Relaxed point defects in AgSSr2F3 (P4/nmm)

Each is one defect in a periodic cell, named by the atoms that it adds and removes. Nearby atoms may have rearranged, and its site needn't be the most stable one. Unless it was free, the lattice is the bulk crystal's, which may come from another functional.

S in place of one Sr atom (Ag16F48S17Sr31, charge -4), loosely relaxed in r2SCAN:
112
Lattice="8.154 8.154 0 -8.154 8.154 0 0 0 14.9076" pbc="T T T"
Ag -4.582 5.057 0.011
Ag -1.483 5.114 0.049
Ag 3.529 5.157 0.035
Ag -0.549 9.234 0.031
Ag 2.609 9.242 0.021
Ag -1.53 13.223 0.099
S 1.019 1.03 1.767
S 1.015 5.13 1.92
S -2.998 9.176 1.925
S 5.035 9.201 1.913
S 1.024 13.219 1.91
S -3.056 5.129 1.988
S 5.061 5.063 2.02
S 1.026 9.165 1.969
Sr -1.043 3.064 3.13
Sr -5.088 7.136 3.124
Sr 7.122 7.145 3.129
Sr -5.097 11.203 3.108
Sr -1.006 7.145 3.196
Sr 3.059 7.154 3.204
Sr -0.997 11.212 3.194
Sr 3.061 11.217 3.21
F 1.019 3.103 4.504
F -5.054 9.178 4.526
F 7.116 9.186 4.509
F 1.026 15.27 4.491
F -3.052 3.058 4.636
F -5.088 5.116 4.629
F -1.006 5.103 4.63
F 3.034 5.081 4.61
F -3.052 7.163 4.632
F 5.1 7.161 4.609
F -3.06 11.169 4.61
F -1.001 13.259 4.604
F 1.022 7.138 4.663
F -1.007 9.175 4.661
F 3.053 9.181 4.664
F 1.024 11.218 4.663
Sr -7.104 9.202 5.887
Sr -3.08 13.211 5.984
Sr -3.037 5.128 6.058
Sr 1.026 5.094 6.088
Sr -3.058 9.173 6.08
Sr 1.018 9.178 6.093
Sr 1.049 13.257 6.116
Sr 5.097 9.192 6.152
F -0.917 1.001 7.242
F -7.11 7.233 7.223
F 1.043 3.018 7.322
F 5.042 7.033 7.368
F -5.111 9.189 7.367
F -1.075 13.171 7.384
F -3.039 3.156 7.451
F -5.026 5.093 7.482
F -1.004 5.102 7.514
F 3.071 5.109 7.498
F 1.042 7.146 7.538
F -3.074 7.153 7.53
F -1.015 9.183 7.535
F 3.001 9.208 7.505
F -3.041 11.21 7.5
F 1.062 11.186 7.534
Sr 7.115 7.115 8.778
Sr -0.968 2.857 8.927
Sr 3.029 3.036 8.946
Sr -5.266 7.183 8.942
Sr -1.021 7.116 8.986
Sr 3.173 7.21 8.995
Sr 3.167 11.224 9.029
Sr -0.964 11.28 8.985
F 5.36 9.142 9.05
F 0.977 13.818 9.217
F 1.01 3.737 9.904
F -4.676 9.175 10.102
F 3.14 5.155 10.434
F 5.136 6.968 10.45
F -3.024 7.119 10.422
F 1.052 7.188 10.404
F -0.989 9.195 10.404
F -3.021 11.249 10.412
F -2.95 3.178 10.488
F -4.968 5.138 10.475
F -1.065 5.189 10.464
F 3.06 9.196 10.503
F 1.052 11.226 10.46
F -1.163 13.218 10.462
S 0.236 0.576 10.63
Sr 5.494 9.109 11.505
Sr 0.97 13.529 11.564
Sr 1.032 5.102 11.751
Sr -3.078 9.179 11.761
Sr 1.052 9.215 11.831
Sr -3.014 5.146 11.859
Sr -3.075 13.211 11.877
S -1.03 3.205 13.282
S 3.112 3.152 13.26
S -5.015 7.064 13.259
S -0.987 7.192 13.266
S 3.038 7.164 13.266
S -1.018 11.182 13.252
S 3.063 11.221 13.25
S -1.103 15.108 13.37
Ag -0.418 1.01 14.515
Ag -5.645 9.171 14.606
Ag 5.167 10.693 14.806
Ag 1.025 11.758 14.783
Ag 1.066 14.804 14.837
Ag 1.045 3.537 14.867
Ag 1.028 6.711 14.89
Ag -3.073 7.621 14.886
Ag 5.111 7.672 14.858
Ag -3.107 10.739 14.887

S in place of one Sr atom (Ag16F48S17Sr31, charge -1, atomic moments summing to 0.7 μB), relaxed in r2SCAN:
112
Lattice="8.154 8.154 0 -8.154 8.154 0 0 0 14.9076" pbc="T T T"
Ag 3.293 4.995 0.023
Ag 5.123 7.2 0.041
Ag -0.853 9.396 0.028
Ag -3.784 10.436 0.027
Ag 1.117 11.581 0.008
Ag 1.179 14.613 0.014
Ag -1.716 12.435 0.072
Ag -0.869 1.097 0.231
S -7.021 9.18 1.744
S 5.17 9.171 1.74
S 1.137 5.154 1.848
S 1.063 9.186 1.795
S -2.991 5.08 1.928
S 5.147 5.189 1.873
S -2.924 9.173 1.886
S 1.07 13.184 1.975
Sr -0.952 3.085 3.144
Sr -5.036 7.137 3.122
Sr -0.949 7.146 3.145
Sr -5.051 11.233 3.15
Sr -0.935 15.289 3.144
Sr 3.1 7.161 3.152
Sr -0.943 11.215 3.204
Sr 3.114 11.227 3.154
F -0.973 1.034 4.51
F 1.076 3.093 4.542
F -7.069 7.145 4.547
F -5.039 9.187 4.53
F -2.992 3.058 4.57
F -5.031 5.107 4.589
F -0.957 5.116 4.575
F 3.116 5.123 4.578
F -2.998 7.16 4.571
F 1.079 7.156 4.583
F 5.153 7.159 4.563
F -0.956 9.173 4.595
F 3.116 9.186 4.563
F -3.012 11.229 4.575
F 1.088 11.208 4.61
F -0.979 13.266 4.603
Sr -3.007 5.123 6
Sr 1.072 5.118 6.01
Sr -7.086 9.193 5.958
Sr -3.023 9.187 6.007
Sr 1.074 9.182 6.023
Sr 5.16 9.185 6.003
Sr -3.015 13.268 6.018
Sr 1.072 13.276 6.006
F -0.951 1.045 7.339
F -3.027 3.083 7.426
F 1.05 3.073 7.373
F -5.054 5.12 7.438
F -0.975 5.15 7.437
F -7.105 7.167 7.382
F -5.072 9.197 7.377
F 3.11 9.183 7.445
F -3.028 11.226 7.447
F 3.097 5.122 7.454
F 5.122 7.147 7.454
F -3.024 7.158 7.452
F 1.063 7.157 7.471
F -0.977 9.196 7.456
F 1.049 11.226 7.452
F -0.98 13.259 7.452
Sr 3.042 3.049 8.91
Sr -0.973 3.092 8.88
Sr 3.105 7.142 8.913
Sr -5.106 7.193 8.905
Sr -0.997 7.165 8.906
Sr -1.002 11.236 8.9
Sr 3.099 11.242 8.865
Sr -0.972 15.332 8.896
F 6.753 9.228 10.014
F 1.023 3.305 10.182
F -4.888 9.198 10.189
F 1.026 15.092 10.19
F -3.076 3.168 10.338
F -5.034 5.103 10.298
F 3.096 5.132 10.343
F -1.031 5.163 10.34
F -3.022 7.157 10.343
F 3.047 9.197 10.309
F 1.059 11.199 10.311
F -3.026 11.253 10.325
F -1.028 13.251 10.349
F 5.11 7.114 10.405
F 1.05 7.159 10.354
F -1.003 9.198 10.355
Sr 1.028 5.084 11.721
Sr -3.044 5.161 11.723
Sr -3.105 9.208 11.708
Sr 5.077 9.262 11.672
Sr -3.063 13.232 11.73
Sr 1.097 13.25 11.666
Sr 1.038 9.182 11.761
S -0.364 0.404 12.714
S 3.055 3.151 13.113
S -0.924 11.229 13.072
S -1.086 3.31 13.229
S -5.06 7.005 13.188
S -0.975 7.236 13.204
S 3.146 7.162 13.198
S 3.048 11.21 13.164
S -0.92 14.852 13.396
Ag -6.205 9.128 14.165
Ag -3.206 7.626 14.815
Ag 5.073 10.896 14.781
Ag 0.82 3.519 14.894
Ag -4.556 5.104 14.9
Ag -1.497 5.309 14.862
Ag 0.965 6.878 14.879
Ag 2.777 9.124 14.87

S in place of one Sr atom (Ag16F48S17Sr31, charge -3, atomic moments summing to 0.6 μB), loosely relaxed in r2SCAN:
112
Lattice="8.154 8.154 0 -8.154 8.154 0 0 0 14.9076" pbc="T T T"
Ag -4.575 5.053 0.012
Ag -1.485 5.116 0.037
Ag 3.526 5.124 0.02
Ag -0.557 9.223 0.02
Ag -1.495 13.106 0.051
S 1.025 1.056 1.762
S 1.046 5.152 1.901
S -2.972 9.197 1.919
S 1.044 9.198 1.949
S 5.065 9.208 1.913
S 1.032 13.242 1.892
S -3.04 5.143 1.985
S 5.1 5.143 1.972
Sr -1.019 3.081 3.12
Sr 3.084 3.083 3.093
Sr -5.075 7.16 3.113
Sr 7.146 7.172 3.135
Sr -0.987 7.167 3.174
Sr 3.079 7.181 3.193
Sr -0.98 11.243 3.187
Sr 3.078 11.239 3.2
F -1.012 1.057 4.537
F 1.047 3.123 4.513
F -7.11 7.149 4.511
F -5.041 9.208 4.519
F -3.032 3.065 4.628
F -5.086 5.141 4.615
F -0.992 5.12 4.611
F 3.06 5.109 4.596
F -3.034 7.181 4.612
F 1.039 7.163 4.646
F 5.12 7.183 4.621
F -0.982 9.202 4.644
F -3.044 11.212 4.594
F -0.992 13.285 4.61
F 3.08 9.202 4.663
F 1.042 11.25 4.655
Sr 1.073 1.08 5.902
Sr -3.032 5.13 6.016
Sr 1.036 5.113 6.047
Sr 5.089 5.092 5.994
Sr -3.04 9.199 6.044
Sr 1.046 9.208 6.076
Sr 5.138 9.203 6.13
Sr 1.043 13.301 6.105
F -0.87 1.041 7.311
F -7.098 7.281 7.276
F 1.031 3.067 7.383
F 5.068 7.076 7.417
F -5.084 9.199 7.381
F -1.068 13.232 7.419
F -3.054 3.151 7.457
F -5.022 5.095 7.455
F -1.002 5.099 7.496
F 3.065 5.118 7.483
F -3.053 7.155 7.49
F 1.04 7.155 7.513
F -1.003 9.198 7.513
F 3.048 9.211 7.517
F -3.039 11.228 7.483
F 1.053 11.218 7.52
Sr -1.035 2.97 8.925
Sr 3.03 3.038 8.927
Sr -5.173 7.13 8.906
Sr 7.116 7.133 8.857
Sr -1.015 7.141 8.952
Sr 3.128 7.181 8.969
Sr -0.984 11.281 8.966
Sr 3.118 11.258 9.007
F 5.617 9.165 9.219
F 1.003 13.895 9.269
F 0.993 3.29 10.155
F -4.892 9.149 10.16
F -1.03 5.134 10.373
F 3.062 5.102 10.374
F 5.066 6.971 10.45
F -3.029 7.13 10.37
F 1.033 7.148 10.39
F -1.024 9.195 10.389
F 3.03 9.194 10.437
F -3.063 11.215 10.375
F 1.034 11.207 10.431
F -1.183 13.215 10.446
F -3.007 3.196 10.488
F -4.953 5.135 10.467
S 0.167 0.273 11.207
Sr 5.274 9.135 11.591
Sr 0.985 13.444 11.59
Sr 1.016 5.03 11.733
Sr -3.15 9.169 11.73
Sr -2.998 5.162 11.845
Sr 1.019 9.19 11.807
Sr -3.111 13.193 11.839
S 3.1 3.145 13.25
S -0.989 7.194 13.233
S 3.052 7.158 13.23
S -1.015 11.19 13.227
S 3.068 11.199 13.219
S -1.055 3.204 13.272
S -5.008 7.038 13.267
S -1.121 15.123 13.314
Ag -0.454 1.005 14.553
Ag -5.677 9.14 14.581
Ag 1.022 6.693 14.845
Ag 5.15 10.695 14.817
Ag 1.069 11.719 14.798
Ag 1.024 14.783 14.806
Ag 1.022 3.524 14.87
Ag -3.073 7.621 14.886
Ag 5.099 7.627 14.888
Ag 2.609 9.201 14.899
Ag -3.146 10.696 14.857

Ag in place of one F atom (Ag17F47S16Sr32, charge +2), loosely relaxed in r2SCAN:
112
Lattice="8.154 8.154 0 -8.154 8.154 0 0 0 14.9076" pbc="T T T"
Ag 1.034 2.961 0.038
Ag -3.085 3.086 0
Ag -1.018 5.101 0.004
Ag 1.042 7.127 0.003
Ag 5.076 7.106 0.001
Ag -7.123 7.232 0.037
Ag -3.087 7.225 0.033
Ag -3.089 11.121 0.033
Ag 1.046 11.217 0.002
Ag -1.017 13.24 0.003
Ag 3.046 5.1 0.131
Ag 3.071 9.171 0.06
Ag 3.045 13.25 0.132
Ag -5.076 9.173 1.536
S 0.777 1.018 1.848
S -3.027 5.075 1.796
S 0.987 5.112 1.797
S -2.783 9.174 1.836
S 0.997 9.174 1.776
S 5.134 9.173 1.779
S 0.984 13.226 1.796
S -3.025 13.267 1.796
Sr 3.056 7.236 3.146
Sr 3.057 11.106 3.143
Sr -1.043 3.073 3.197
Sr 3.049 3.473 3.184
Sr -5.1 6.717 3.188
Sr -0.985 7.116 3.204
Sr 7.109 7.119 3.203
Sr -0.989 11.223 3.197
F 1.157 3.005 4.622
F -1.021 5.093 4.628
F 1.015 7.149 4.603
F 5.102 7.148 4.598
F -6.993 7.186 4.621
F -3.201 7.188 4.618
F -1.011 9.173 4.621
F 3.059 9.172 4.611
F 7.128 9.173 4.616
F -3.204 11.157 4.619
F 1.013 11.195 4.601
F 5.104 11.194 4.599
F -1.02 13.245 4.626
F 3.058 5.281 4.673
F 3.056 13.06 4.673
Sr 0.904 1.017 6.107
Sr -3.053 5.075 6.075
Sr 1.011 5.118 6.075
Sr 5.103 5.118 6.076
Sr -2.943 9.17 6.109
Sr 1.043 9.17 6.058
Sr 5.074 9.17 6.056
Sr 1.012 13.23 6.076
F -5.097 9.174 7.284
F 0.993 3.051 7.496
F -5.098 5.108 7.497
F -1.021 5.095 7.495
F 3.057 5.082 7.496
F -3.034 7.14 7.497
F 1.028 7.128 7.498
F 5.087 7.129 7.497
F -0.987 9.171 7.511
F 3.059 9.172 7.506
F 7.102 9.174 7.509
F -3.032 11.203 7.496
F 1.027 11.215 7.496
F 5.087 11.216 7.495
F -1.02 13.248 7.496
F 0.991 15.296 7.498
Sr -1.055 3.077 8.948
Sr 3.058 3.062 8.921
Sr -5.098 7.129 8.92
Sr -0.985 7.114 8.948
Sr 7.097 7.114 8.946
Sr -0.984 11.228 8.948
Sr 3.058 7.134 8.958
Sr 3.057 11.209 8.957
F 1.007 3.065 10.349
F -0.944 9.17 10.344
F 7.053 9.173 10.339
F -5.097 5.11 10.374
F -1.019 5.095 10.382
F 3.058 5.08 10.374
F -3.048 7.127 10.351
F 1.031 7.134 10.397
F 5.085 7.136 10.399
F -5.099 9.172 10.35
F 3.058 9.172 10.389
F -3.046 11.214 10.351
F 1.03 11.208 10.397
F 5.084 11.21 10.397
F -1.019 13.249 10.382
F 1.006 15.283 10.351
Sr 0.891 1.021 11.658
Sr -2.939 9.171 11.666
Sr -3.045 5.072 11.793
Sr 1.009 5.117 11.795
Sr 5.107 5.117 11.791
Sr 1.06 9.17 11.82
Sr 5.055 9.174 11.821
Sr 1.01 13.226 11.794
S -0.985 3.064 13.176
S 3.061 3.27 13.171
S -5.095 6.92 13.171
S -1.049 7.122 13.173
S 3.061 7.13 13.198
S -1.048 11.224 13.171
S 3.059 11.213 13.197
S -0.984 15.279 13.176
Ag -5.109 9.171 13.828
Ag -0.923 9.175 14.793
Ag 7.018 9.176 14.808

Ag in place of one S atom (Ag17F48S15Sr32, charge +1), loosely relaxed in r2SCAN:
112
Lattice="8.154 8.154 0 -8.154 8.154 0 0 0 14.9076" pbc="T T T"
Ag -1.03 5.112 0.001
Ag 3.068 5.103 -0.001
Ag 1.022 7.129 0.013
Ag -1.023 9.168 0.007
Ag 3.064 9.173 0.006
Ag 1.018 11.212 0.012
Ag -1.027 13.237 0.001
Ag 3.066 13.234 0.001
Ag 1.019 1.02 1.719
S 1.02 5.039 1.744
S 1.02 13.308 1.744
S -3.057 5.097 1.765
S 5.097 5.097 1.765
S -3.115 9.174 1.752
S 1.02 9.174 1.752
S 5.153 9.173 1.752
Sr -1.01 7.145 3.131
Sr 3.049 7.145 3.131
Sr -1.01 11.201 3.13
Sr 3.05 11.202 3.131
Sr -1.099 3.138 3.156
Sr 3.139 3.138 3.158
Sr -5.015 7.054 3.155
Sr 7.054 7.054 3.158
F -1.002 1.019 4.482
F 1.019 3.042 4.483
F 1.02 7.131 4.549
F -7.134 7.151 4.483
F -5.112 9.172 4.483
F -1.023 9.173 4.549
F 3.062 9.173 4.549
F 1.02 11.215 4.548
F -1.026 5.117 4.576
F 3.065 5.117 4.576
F -3.037 7.128 4.577
F 5.076 7.128 4.578
F -3.036 11.218 4.577
F 5.077 11.219 4.577
F -1.025 13.229 4.577
F 3.065 13.23 4.577
Sr 1.02 1.02 5.98
Sr -3.057 5.096 6.038
Sr 1.02 5.093 6.003
Sr 5.096 5.096 6.038
Sr -3.062 9.174 6.005
Sr 1.02 9.173 6.002
Sr 5.101 9.173 6.004
Sr 1.02 13.254 6.003
F -1.012 1.019 7.433
F 1.02 3.052 7.433
F -7.134 7.141 7.433
F 1.02 7.132 7.449
F -5.102 9.174 7.434
F -1.021 9.173 7.449
F 3.061 9.173 7.449
F 1.02 11.214 7.449
F -1.013 5.093 7.46
F 3.053 5.094 7.46
F -3.06 7.141 7.46
F 5.099 7.14 7.46
F -3.059 11.207 7.461
F 5.099 11.206 7.46
F -1.013 13.253 7.46
F 3.053 13.253 7.46
Sr -1.017 3.056 8.907
Sr 3.056 3.056 8.906
Sr -5.098 7.137 8.907
Sr -1.019 7.135 8.909
Sr 3.058 7.135 8.909
Sr 7.137 7.136 8.907
Sr -1.018 11.212 8.909
Sr 3.058 11.212 8.909
F -1.019 1.019 10.348
F 1.02 3.058 10.348
F -7.135 7.135 10.348
F -5.096 9.174 10.349
F -3.056 3.057 10.353
F -5.098 5.098 10.353
F -1.017 5.095 10.354
F 3.056 5.095 10.354
F -3.059 7.136 10.353
F 1.02 7.14 10.352
F 5.098 7.137 10.353
F -1.014 9.174 10.352
F 3.053 9.174 10.352
F -3.059 11.21 10.353
F 1.02 11.207 10.352
F -1.017 13.252 10.354
Sr 1.019 1.019 11.771
Sr -3.058 5.096 11.766
Sr 1.019 5.106 11.767
Sr 5.096 5.097 11.766
Sr -3.048 9.173 11.765
Sr 1.02 9.173 11.788
Sr 5.087 9.174 11.765
Sr 1.019 13.241 11.767
S -1.014 3.054 13.16
S 3.053 3.055 13.159
S -5.1 7.14 13.159
S -1.021 7.133 13.161
S 3.059 7.133 13.161
S 7.139 7.138 13.159
S -1.022 11.216 13.161
S 3.059 11.216 13.161
Ag 1.015 3.08 14.848
Ag -5.068 9.177 14.849
Ag 7.103 9.169 14.85
Ag 1.02 15.264 14.846
Ag -3.047 7.128 14.899
Ag 5.08 7.122 14.899
Ag -3.039 11.217 14.9
Ag 5.083 11.218 14.899

Ag in place of one Sr atom (Ag17F48S16Sr31, charge -1), relaxed in r2SCAN:
112
Lattice="8.154 8.154 0 -8.154 8.154 0 0 0 14.9076" pbc="T T T"
Ag 1.006 3.027 0.02
Ag -7.14 7.139 0.036
Ag -5.072 9.165 0.032
Ag -1.02 9.173 0.005
Ag 3.069 9.175 0.006
Ag 7.091 9.158 0.039
S 1.019 1.02 1.784
S -3.058 5.099 1.762
S 1.02 5.106 1.762
S 5.096 5.099 1.763
S -3.047 9.175 1.761
S 1.02 9.175 1.767
S 5.086 9.174 1.764
S 1.019 13.24 1.765
Sr -1.029 3.067 3.13
Sr 3.066 3.066 3.131
Sr -5.086 7.127 3.131
Sr -1.018 7.137 3.134
Sr 3.057 7.136 3.134
Sr 7.125 7.128 3.133
Sr -1.019 11.212 3.135
Sr 3.057 11.212 3.135
F 1.018 3.075 4.529
F -5.08 9.173 4.531
F 7.119 9.175 4.531
F 1.02 15.274 4.529
F -3.061 3.062 4.563
F -5.094 5.094 4.564
F -1.023 5.1 4.562
F 3.06 5.099 4.562
F -3.054 7.132 4.562
F 1.019 7.138 4.563
F 5.093 7.134 4.563
F -1.017 9.174 4.564
F 3.055 9.174 4.565
F -3.055 11.215 4.562
F 1.019 11.21 4.564
F -1.021 13.248 4.564
Sr 1.019 1.02 5.964
Sr -3.058 5.097 6.018
Sr 1.019 5.094 6.011
Sr 5.097 5.097 6.017
Sr -3.06 9.174 6.01
Sr 1.019 9.174 6.012
Sr 5.099 9.175 6.011
Sr 1.02 13.254 6.012
F -1.008 1.02 7.391
F 1.02 3.047 7.39
F -7.135 7.147 7.39
F -5.107 9.174 7.39
F -1.019 5.099 7.452
F 3.057 5.102 7.451
F -3.054 7.137 7.452
F 1.018 7.138 7.455
F 5.092 7.138 7.451
F -1.017 9.173 7.456
F 3.055 9.175 7.457
F -3.051 11.211 7.451
F 1.02 11.209 7.456
F 5.092 11.211 7.453
F -1.017 13.247 7.452
F 3.057 13.248 7.453
Sr -0.99 3.03 8.93
Sr 3.032 3.032 8.928
Sr -1.026 7.127 8.921
Sr 3.063 7.128 8.92
Sr -5.124 7.165 8.93
Sr 7.161 7.162 8.929
Sr -1.024 11.22 8.92
Sr 3.064 11.222 8.922
F 1.023 3.227 10.23
F -4.925 9.177 10.231
F 6.966 9.171 10.233
F 1.017 15.122 10.232
F -3.07 3.085 10.357
F -5.07 5.087 10.358
F -1.044 5.109 10.357
F 3.085 5.109 10.357
F -3.045 7.11 10.356
F 1.02 7.134 10.352
F 5.084 7.11 10.356
F -1.02 9.175 10.352
F 3.06 9.175 10.352
F -3.044 11.238 10.356
F 1.019 11.215 10.352
F -1.045 13.24 10.357
Sr 1.02 5.046 11.751
Sr -3.057 5.098 11.767
Sr 5.096 5.097 11.767
Sr -3.107 9.175 11.753
Sr 1.02 9.175 11.767
Sr 5.146 9.174 11.753
Sr 1.019 13.302 11.752
Ag -7.147 9.158 12.702
S -1.021 3.059 13.161
S -5.096 7.137 13.163
S -1.012 7.142 13.162
S 3.053 7.142 13.163
S 7.134 7.136 13.163
S -5.093 11.213 13.163
S -1.013 11.209 13.163
S 3.053 11.209 13.163
Ag -3.06 3.076 14.884
Ag -5.103 5.108 14.9
Ag -1.004 5.087 14.901
Ag 3.034 5.069 14.9
Ag -3.046 7.119 14.883
Ag 1.025 7.137 14.895
Ag 5.076 7.1 14.883
Ag -3.055 11.219 14.887
Ag 1.024 11.208 14.895
Ag -1.014 13.251 14.903

Sr in place of one F atom (Ag16F47S16Sr33, charge +3), relaxed in r2SCAN:
112
Lattice="8.154 8.154 0 -8.154 8.154 0 0 0 14.9076" pbc="T T T"
Ag -1.025 5.122 0.019
Ag 1.017 7.144 0.003
Ag 5.082 7.13 0.009
Ag -1.019 9.17 0.025
Ag 3.047 9.172 0.021
Ag 1.013 11.199 0.004
Ag 5.084 11.209 0.009
Ag -1.025 13.225 0.019
Ag 3.056 13.247 -0.001
Ag 1.019 3.081 0.061
Ag -5.099 9.175 0.057
Ag 7.122 9.17 0.11
Ag 1.025 15.264 0.061
S -3.068 5.111 1.721
S 1.025 5.094 1.733
S 1.018 9.172 1.749
S 5.08 9.172 1.739
S -3.069 13.233 1.723
S 1.025 13.252 1.733
S -7.127 9.173 1.788
S -3.072 9.172 1.75
Sr -1.074 3.111 3.049
Sr 7.082 7.08 3.049
Sr -5.054 7.109 3.085
Sr -0.986 7.128 3.078
Sr 3.057 7.139 3.099
Sr -5.055 11.235 3.086
Sr -0.987 11.215 3.078
Sr 3.056 11.204 3.099
F 7.023 9.175 4.446
F -3.061 3.064 4.546
F 0.991 3.121 4.466
F -5.074 5.104 4.538
F -1.006 5.103 4.545
F 3.079 5.085 4.539
F -3.022 7.131 4.526
F 1.037 7.123 4.539
F 5.096 7.128 4.545
F -0.965 9.17 4.499
F 3.066 9.172 4.536
F -3.022 11.212 4.526
F 1.036 11.221 4.54
F -1.004 13.242 4.545
F 0.994 15.226 4.465
F -5.041 9.172 4.638
Sr 0.921 1.02 5.558
Sr -3.038 5.09 5.928
Sr 1.054 5.126 5.938
Sr -2.906 9.173 5.877
Sr 1.057 13.222 5.938
Sr -3.037 13.256 5.927
Sr 1.043 9.173 5.959
Sr 5.055 9.173 5.955
F 1.483 2.727 7.347
F -6.666 7.47 7.344
F 3.078 5.193 7.434
F 1.007 7.132 7.44
F -3.082 7.188 7.423
F -0.998 9.173 7.432
F 3.055 9.174 7.446
F -3.074 11.167 7.422
F 1.008 11.217 7.44
F 3.084 13.154 7.435
F -0.889 1.019 7.47
F -0.968 5.05 7.454
F 5.078 7.148 7.458
F 5.083 11.197 7.458
F -0.962 13.305 7.454
Sr 1.019 1.019 8.926
Sr -0.987 7.165 8.906
Sr 2.998 7.205 8.925
Sr 3.001 11.143 8.924
Sr -0.984 11.184 8.906
Sr -1.263 3.231 8.993
Sr 3.286 3.401 8.988
Sr -4.869 6.792 8.99
Sr 6.888 6.964 8.994
F -4.898 9.174 9.681
F 1.047 3.016 10.233
F -7.107 7.173 10.231
F -0.958 1.02 10.309
F -1.026 9.175 10.337
F -1.04 5.121 10.397
F 3.054 5.214 10.444
F -2.996 7.08 10.417
F 0.992 7.144 10.364
F 5.034 7.146 10.416
F 3.036 9.175 10.392
F 0.994 11.206 10.363
F 5.038 11.204 10.415
F -2.996 11.267 10.415
F 3.058 13.132 10.446
F -1.041 13.228 10.396
Sr 0.996 5.145 11.845
Sr -3.014 9.173 11.786
Sr 0.993 9.174 11.825
Sr 0.997 13.203 11.844
Sr -3.061 5.083 11.922
Sr 5.092 5.11 11.921
Sr 5.026 9.174 11.873
Sr 0.901 1.018 12.24
S -5.14 7.184 13.1
S -5.141 11.162 13.1
S -1.027 3.049 13.174
S -1.038 7.141 13.171
S 3.042 7.132 13.179
S 7.126 7.144 13.174
S -1.038 11.206 13.171
S 3.041 11.214 13.18
Ag 3.055 5.093 14.906
Ag -3.079 7.154 14.887
Ag -3.076 11.192 14.888

Sr in place of one S atom (Ag16F48S15Sr33, charge +2), relaxed in r2SCAN:
112
Lattice="8.154 8.154 0 -8.154 8.154 0 0 0 14.9076" pbc="T T T"
Ag -0.893 1.018 0.091
Ag 1.018 2.95 0.106
Ag -7.135 7.241 0.102
Ag -5.224 9.173 0.086
S 1.02 5.044 1.748
S -3.057 5.096 1.666
S 5.096 5.096 1.664
S 1.019 13.306 1.749
S -3.123 9.174 1.755
S 1.019 9.174 1.752
S 5.159 9.172 1.754
Sr -7.131 9.171 2.77
Sr -1.287 3.326 3.077
Sr 3.328 3.328 3.079
Sr -4.825 6.864 3.079
Sr 6.865 6.865 3.079
Sr -0.982 7.174 3.113
Sr 3.02 7.176 3.113
Sr -0.981 11.171 3.113
Sr 3.022 11.173 3.113
F 1.021 2.928 4.249
F -0.886 1.017 4.251
F -7.134 7.261 4.254
F -5.226 9.174 4.256
F 1.018 7.14 4.545
F -1.015 9.172 4.546
F 3.054 9.175 4.546
F 1.021 11.207 4.545
F -1.031 5.141 4.592
F 3.071 5.144 4.591
F -3.014 7.122 4.594
F 5.051 7.122 4.593
F -3.012 11.225 4.593
F 5.054 11.224 4.593
F -1.033 13.203 4.591
F 3.072 13.205 4.593
Sr 1.02 5.13 6.01
Sr -3.026 9.174 6.011
Sr 1.019 9.174 6.021
Sr 5.064 9.173 6.011
Sr 1.019 13.218 6.01
Sr 1.02 1.019 6.114
Sr -3.057 5.096 6.095
Sr 5.096 5.097 6.095
F -1.019 1.019 7.384
F 1.02 3.058 7.383
F -7.135 7.135 7.384
F 1.019 7.13 7.443
F -5.096 9.174 7.385
F -1.024 9.173 7.443
F 3.063 9.173 7.443
F 1.019 11.217 7.443
F -1.002 5.09 7.464
F 3.042 5.091 7.464
F -3.064 7.152 7.464
F 5.102 7.151 7.464
F -3.063 11.196 7.464
F 5.103 11.195 7.464
F -1.003 13.256 7.464
F 3.041 13.257 7.464
Sr -1.023 3.062 8.933
Sr 3.062 3.063 8.933
Sr -5.093 7.131 8.932
Sr -1.014 7.141 8.926
Sr 3.052 7.141 8.926
Sr 7.13 7.13 8.932
Sr -1.013 11.206 8.926
Sr 3.052 11.206 8.926
F -1.013 1.019 10.338
F -3.058 3.058 10.348
F 1.02 3.052 10.337
F -5.096 5.096 10.348
F -1.019 5.097 10.348
F 3.058 5.097 10.349
F -7.135 7.141 10.337
F -3.058 7.135 10.348
F 5.096 7.135 10.349
F -5.103 9.174 10.338
F -3.057 11.212 10.348
F -1.019 13.25 10.349
F 1.019 7.135 10.354
F -1.019 9.174 10.354
F 3.058 9.173 10.354
F 1.019 11.211 10.354
Sr 1.019 1.02 11.808
Sr -3.058 5.096 11.767
Sr 1.019 5.093 11.764
Sr 5.096 5.096 11.767
Sr -3.062 9.173 11.763
Sr 1.019 9.173 11.773
Sr 5.101 9.174 11.763
Sr 1.02 13.254 11.764
S -1.019 3.062 13.158
S 3.057 3.063 13.157
S -5.096 7.13 13.158
S -1.012 7.143 13.167
S 3.05 7.143 13.168
S -1.012 11.204 13.168
S 3.05 11.204 13.167
S -1.019 15.283 13.158
Ag -0.987 5.088 14.832
Ag 3.024 5.085 14.831
Ag -3.075 7.182 14.825
Ag 5.115 7.181 14.822
Ag -3.075 11.159 14.823
Ag 5.113 11.163 14.823
Ag -0.984 13.257 14.832
Ag 3.025 13.258 14.832
Ag 1.02 7.131 14.904
Ag -1.02 9.172 14.905
Ag 3.061 9.172 14.905
Ag 1.021 11.213 14.904
